Relaxed surfaces of AgZnGaTe3 (C2221)

Miller indices refer to the conventional cell with roughly a = 18.3 Å, b = 6.3 Å, c = 6.3 Å. A slab's termination, or an adsorbate's site, needn't be the most stable one. Unless it was free, the lattice is the bulk crystal's, which may come from another functional.

A (310) slab (6 Ag, 6 Ga, 18 Te and 6 Zn atoms), relaxed in r2SCAN:
36
Lattice="6.2235 0 0 0 13.1663 0 0 0 25.4699" pbc="T T F"
Te 1.65 0.833 6.678
Te 1.423 9.272 7.154
Te 1.563 5.022 7.283
Ga 2.73 2.774 7.838
Ag 2.598 11.694 7.762
Zn 2.762 7.243 8.023
Ag 0.415 0.547 9.128
Zn 6.223 4.899 9.427
Ga 0.101 9.405 9.384
Te 4.785 11.56 9.447
Te 4.7 2.719 9.521
Te 4.862 7.164 9.516
Te 1.722 0.514 11.61
Te 1.523 4.78 11.635
Ag 3.088 7.055 11.643
Te 1.607 9.392 11.576
Ga 3.227 11.497 11.597
Zn 3.216 2.712 11.758
Zn 0.105 0.417 13.712
Ag 6.199 9.24 13.826
Te 4.635 11.515 13.834
Te 4.834 2.614 13.86
Ga 0.115 4.798 13.873
Te 4.719 6.903 13.894
Te 1.588 0.41 15.949
Te 1.673 4.735 16.023
Te 1.75 9.131 15.954
Zn 3.111 11.396 16.043
Ga 3.213 6.89 16.086
Ag 3.527 2.582 16.342
Zn 5.874 9.052 17.447
Ga 5.842 0.354 17.631
Ag 5.71 4.601 17.708
Te 4.674 11.273 18.187
Te 4.534 7.023 18.316
Te 4.762 2.296 18.792

A (310) slab (6 Ag, 6 Ga, 18 Te and 6 Zn atoms), relaxed in r2SCAN:
36
Lattice="6.2235 0 0 0 13.1663 0 0 0 25.4991" pbc="T T F"
Te 4.964 7.13 6.885
Te 4.428 2.884 7.045
Te 4.562 11.377 7.251
Ag 5.769 0.647 7.803
Zn 5.825 4.859 7.857
Ga 5.905 9.262 7.917
Ag 3.353 6.979 9.132
Zn 3.301 2.687 9.368
Te 1.681 0.537 9.522
Te 1.6 4.817 9.522
Te 1.722 9.261 9.483
Ga 3.132 11.529 9.467
Zn 0.07 0.419 11.643
Te 4.828 2.631 11.589
Te 4.722 6.916 11.618
Te 4.648 11.471 11.64
Ga 0.109 4.814 11.708
Ag 0.042 9.215 11.708
Ag 3.154 2.533 13.791
Ga 3.221 6.934 13.791
Te 1.536 0.277 13.859
Te 1.61 4.832 13.881
Te 1.716 9.118 13.911
Zn 3.182 11.329 13.856
Ga 0.02 0.22 16.032
Te 4.834 2.487 16.016
Te 4.711 6.932 15.977
Te 4.793 11.212 15.977
Zn 0.189 9.062 16.131
Ag 0.241 4.77 16.368
Ga 2.793 2.486 17.583
Zn 2.714 6.89 17.642
Ag 2.657 11.101 17.696
Te 1.45 0.372 18.248
Te 1.316 8.864 18.454
Te 1.852 4.618 18.614

A (011) slab (10 Ag, 10 Ga, 30 Te and 10 Zn atoms), relaxed in r2SCAN:
60
Lattice="8.8678 0 0 0 18.2828 0 0 0 23.4675" pbc="T T F"
Te 8.714 3.23 6.732
Te 4.494 9.233 6.677
Te 4.174 15.093 7.164
Te 8.696 8.986 7.322
Te 8.866 15.205 7.287
Te 4.334 3.065 7.385
Ga 6.475 10.247 7.841
Zn 1.933 4.173 7.865
Zn 6.686 4.249 7.904
Ag 2.266 10.205 7.854
Ag 6.459 16.341 7.9
Ga 2.153 16.398 7.99
Ag 4.298 8.005 9.138
Ag 8.673 2 9.193
Te 6.51 12.296 9.428
Te 2.041 0.206 9.503
Te 2.102 6.181 9.508
Zn 4.3 13.813 9.468
Zn 8.755 13.789 9.497
Te 6.508 0.176 9.596
Ga 4.303 1.614 9.576
Te 6.529 6.21 9.6
Ga 8.768 7.631 9.569
Te 2.106 12.293 9.614
Te 4.233 3.198 11.729
Te 8.737 3.198 11.738
Zn 2.052 4.742 11.734
Zn 6.485 4.654 11.734
Te 4.187 9.173 11.721
Te 8.784 9.173 11.746
Ga 2.052 10.744 11.734
Ag 6.485 10.732 11.734
Te 4.379 15.261 11.728
Te 8.592 15.261 11.739
Ag 2.052 16.791 11.734
Ga 6.485 16.888 11.734
Te 6.463 0.176 13.871
Ga 8.668 1.614 13.892
Te 6.442 6.21 13.867
Ga 4.202 7.631 13.899
Te 1.997 12.293 13.853
Te 2.062 0.206 13.964
Te 2.001 6.181 13.959
Te 6.461 12.296 14.039
Zn 4.216 13.789 13.97
Zn 8.671 13.813 14
Ag 4.297 2 14.275
Ag 8.672 8.005 14.329
Ga 1.95 16.398 15.478
Zn 2.17 4.173 15.602
Zn 6.285 4.249 15.564
Ag 1.837 10.205 15.613
Ga 6.496 10.247 15.626
Ag 6.511 16.341 15.568
Te 8.636 3.065 16.082
Te 4.275 8.986 16.145
Te 4.105 15.205 16.181
Te 8.796 15.093 16.303
Te 4.256 3.23 16.736
Te 8.477 9.233 16.791

A (100) slab (4 Ag, 4 Ga, 12 Te and 4 Zn atoms), relaxed in r2SCAN:
24
Lattice="6.2235 0 0 0 6.3171 0 0 0 32.5732" pbc="T T F"
Te 1.242 1.61 8.542
Te 4.981 4.707 8.542
Zn 3.112 0 8.703
Ag 3.112 3.159 9.956
Ga 0 0 10.246
Te 4.623 1.518 11.709
Te 1.6 4.799 11.709
Ga 3.112 0 13.25
Ag 0 3.159 13.28
Te 1.636 1.534 14.813
Te 4.588 4.784 14.813
Zn 0 0 16.252
Zn 3.112 3.159 16.322
Te 4.747 1.625 17.76
Te 1.476 4.692 17.76
Ag 3.112 0 19.293
Ga 0 3.159 19.323
Te 1.511 1.64 20.864
Te 4.712 4.677 20.864
Ga 3.112 3.159 22.327
Ag 0 0 22.618
Zn 0 3.159 23.87
Te 4.354 1.549 24.031
Te 1.869 4.769 24.031

A (301) slab (10 Ag, 10 Ga, 30 Te and 10 Zn atoms), relaxed in r2SCAN with the first 12 atoms held:
60
Lattice="6.3171 0 0 0 26.1314 0 0 0 23.3181" pbc="T T F"
Ag 3.159 5.835 11.61
Zn 3.159 10.18 11.62
Te 1.623 20.996 11.554
Te 1.535 25.28 11.627
Ag 3.159 1.383 11.708
Te 1.504 3.609 11.659
Te 1.535 8.07 11.691
Ga 3.159 14.502 11.654
Te 1.655 16.675 11.659
Ga 3.159 18.848 11.664
Zn 3.159 23.169 11.698
Te 1.623 12.354 11.764
Te 1.698 12.241 6.94
Te 1.643 16.494 6.915
Te 1.258 20.685 7.098
Te 1.271 25.247 7.123
Te 1.429 3.734 7.247
Te 1.496 7.999 7.282
Ag 2.654 1.334 7.805
Ag 2.578 22.962 7.849
Ga 2.782 10.109 7.935
Ga 2.763 14.438 7.857
Zn 2.742 5.776 8.017
Zn 2.618 18.726 7.952
Ag 0.16 16.722 9.274
Zn 6.311 21.086 9.313
Ga 0.047 25.32 9.345
Ga 0.051 3.486 9.441
Te 4.861 5.729 9.44
Ag 0.252 12.295 9.358
Te 4.82 1.366 9.462
Zn 0.023 7.889 9.549
Te 4.785 10.102 9.503
Te 4.727 14.455 9.504
Te 4.704 18.875 9.532
Te 4.736 23.197 9.557
Te 4.736 10.153 13.761
Te 4.704 14.474 13.786
Te 4.727 18.895 13.814
Te 4.785 23.248 13.815
Zn 0.023 25.46 13.769
Te 4.861 1.49 13.878
Ga 0.051 3.733 13.878
Te 4.82 5.853 13.856
Ga 0.047 8.03 13.973
Zn 6.311 12.264 14.006
Ag 0.16 16.628 14.044
Ag 0.252 21.054 13.96
Zn 2.742 1.442 15.301
Zn 2.618 14.623 15.366
Ga 2.782 23.241 15.383
Ag 2.654 5.884 15.513
Ag 2.578 10.387 15.469
Ga 2.763 18.911 15.461
Te 1.496 25.35 16.036
Te 1.429 3.484 16.071
Te 1.271 8.102 16.195
Te 1.258 12.664 16.22
Te 1.643 16.856 16.403
Te 1.698 21.109 16.378
